Relaxed structures: Nb4WSe10

In Nb4WSe10, every Nb atom was replaced by Sn or Ta. Each began in the structure of Nb4WSe10, and the atoms and the lattice relaxed within its symmetry.

Sn4WSe10 (R3m), unstable to distortion according to a learned potential, relaxed in rVV10:
{"group": "R3m", "cell": {"a": 3.792, "c": 90.76}, "sites": [["Se", "3a", 0, 0, 0.044], ["Se", "3a", 0, 0, 0.0831], ["Se", "3a", 0, 0, 0.246], ["Se", "3a", 0, 0, 0.2804], ["Se", "3a", 0, 0, 0.4445], ["Se", "3a", 0, 0, 0.4837], ["Se", "3a", 0, 0, 0.6462], ["Se", "3a", 0, 0, 0.6855], ["Se", "3a", 0, 0, 0.8427], ["Se", "3a", 0, 0, 0.8815], ["Sn", "3a", 0, 0, 0.1957], ["Sn", "3a", 0, 0, 0.3969], ["Sn", "3a", 0, 0, 0.7971], ["Sn", "3a", 0, 0, 0.9985], ["W", "3a", 0, 0, 0.5965]]}

Ta4WSe10 (R3m), relaxed in rVV10:
{"group": "R3m", "cell": {"a": 3.47, "c": 97.169}, "sites": [["Se", "3a", 0, 0, 0.1185], ["Se", "3a", 0, 0, 0.1535], ["Se", "3a", 0, 0, 0.3191], ["Se", "3a", 0, 0, 0.3541], ["Se", "3a", 0, 0, 0.5187], ["Se", "3a", 0, 0, 0.5537], ["Se", "3a", 0, 0, 0.7192], ["Se", "3a", 0, 0, 0.7532], ["Se", "3a", 0, 0, 0.9189], ["Se", "3a", 0, 0, 0.9539], ["Ta", "3a", 0, 0, 0.0033], ["Ta", "3a", 0, 0, 0.2029], ["Ta", "3a", 0, 0, 0.6031], ["Ta", "3a", 0, 0, 0.8027], ["W", "3a", 0, 0, 0.4029]]}
